Relaxed structures: NiSi2 on AlGaAs2(001)

The contact is strained to fit the semiconductor's face, in one or more orientations, and the learned potential PET-MAD chose the terminations. DFT then relaxed each cell, with the semiconductor's middle held.

A periodic cell with two interfaces (Al16As36Ga16Ni24Si40), relaxed in r2SCAN:
132
Lattice="8.0294 0 0 0 8.0294 0 4.0165 -4.0276 37.9062" pbc="T T T"
As 2.007 0 0
As 6.022 0 0
As 2.007 4.015 0
As 6.022 4.015 0
Al 2.007 2.007 1.411
Al 6.022 2.007 1.411
Al 2.007 6.022 1.411
Al 6.022 6.022 1.411
As 4.015 2.007 2.822
As 8.029 2.007 2.822
As 4.015 6.022 2.822
As 8.029 6.022 2.822
Ga 4.015 0 4.245
Ga 8.029 0 4.245
Ga 4.015 4.015 4.245
Ga 8.029 4.015 4.245
As 2.007 -0.003 5.668
As 6.022 -0.003 5.669
As 2.007 4.012 5.669
As 6.022 4.012 5.669
Al 2.007 2.004 7.091
Al 6.022 2.004 7.091
Al 2.007 6.018 7.091
Al 6.022 6.018 7.091
As 4.014 2.002 8.511
As 8.029 2.002 8.511
As 4.014 6.016 8.511
As 8.029 6.016 8.511
Ga 4.014 -0.006 9.94
Ga 8.028 -0.006 9.94
Ga 4.014 4.009 9.94
Ga 8.028 4.009 9.94
As 2.007 -0.01 11.341
As 6.022 -0.01 11.341
As 2.007 4.005 11.341
As 6.022 4.005 11.341
Ni 2.01 1.998 12.746
Ni 6.025 1.998 12.746
Ni 2.01 6.012 12.746
Ni 6.025 6.012 12.746
Si 2.011 -0.009 13.899
Si 6.025 -0.009 13.899
Si 4.017 1.997 13.874
Si 8.032 1.997 13.874
Si 2.011 4.005 13.899
Si 6.025 4.005 13.899
Si 4.017 6.011 13.874
Si 8.032 6.011 13.874
Ni 4.018 -0.011 15.213
Ni 8.033 -0.011 15.213
Ni 4.018 4.004 15.213
Ni 8.033 4.004 15.213
Si 4.018 1.996 16.426
Si 8.033 1.996 16.426
Si 4.018 6.011 16.426
Si 8.033 6.011 16.426
Si 2.011 -0.011 16.455
Si 6.025 -0.011 16.455
Si 2.011 4.003 16.455
Si 6.025 4.003 16.455
Ni 2.011 1.996 17.713
Ni 6.025 1.996 17.713
Ni 2.011 6.011 17.713
Ni 6.025 6.011 17.713
Si 2.011 -0.012 18.961
Si 6.026 -0.012 18.961
Si 4.018 1.996 18.962
Si 8.033 1.996 18.962
Si 2.011 4.003 18.961
Si 6.026 4.003 18.961
Si 4.018 6.01 18.962
Si 8.033 6.01 18.962
Ni 4.019 -0.012 20.211
Ni 8.034 -0.012 20.211
Ni 4.019 4.003 20.211
Ni 8.034 4.003 20.211
Si 4.019 -2.019 21.495
Si 8.034 -2.019 21.495
Si 6.026 -0.012 21.468
Si 10.041 -0.012 21.468
Si 4.019 1.996 21.495
Si 8.034 1.996 21.495
Si 6.026 4.003 21.468
Si 10.041 4.003 21.468
Ni 6.026 -2.019 22.709
Ni 10.041 -2.019 22.709
Ni 6.026 1.995 22.709
Ni 10.041 1.995 22.709
Si 4.019 -2.018 24.039
Si 8.033 -2.018 24.039
Si 6.028 -0.012 24.023
Si 10.042 -0.012 24.023
Si 4.019 1.996 24.039
Si 8.033 1.996 24.039
Si 6.028 4.002 24.023
Si 10.042 4.002 24.023
Ni 4.02 -0.011 25.165
Ni 8.035 -0.011 25.165
Ni 4.02 4.004 25.164
Ni 8.035 4.004 25.164
As 6.027 -0.013 26.574
As 10.041 -0.013 26.574
As 6.027 4.002 26.574
As 10.041 4.002 26.574
Al 6.025 -2.02 27.963
Al 10.04 -2.02 27.963
Al 6.025 1.995 27.963
Al 10.04 1.995 27.964
As 4.018 -2.019 29.387
As 8.032 -2.019 29.387
As 4.018 1.995 29.388
As 8.032 1.995 29.388
Ga 4.018 -0.012 30.811
Ga 8.032 -0.012 30.811
Ga 4.018 4.003 30.811
Ga 8.032 4.003 30.811
As 6.025 -0.013 32.235
As 10.039 -0.013 32.235
As 6.025 4.002 32.235
As 10.039 4.002 32.235
Al 6.024 -2.02 33.651
Al 10.038 -2.02 33.651
Al 6.024 1.994 33.651
Al 10.038 1.994 33.651
As 4.016 -2.02 35.062
As 8.031 -2.02 35.062
As 4.016 1.994 35.062
As 8.031 1.994 35.062
Ga 4.016 -0.013 36.484
Ga 8.031 -0.013 36.484
Ga 4.016 4.002 36.484
Ga 8.031 4.002 36.484
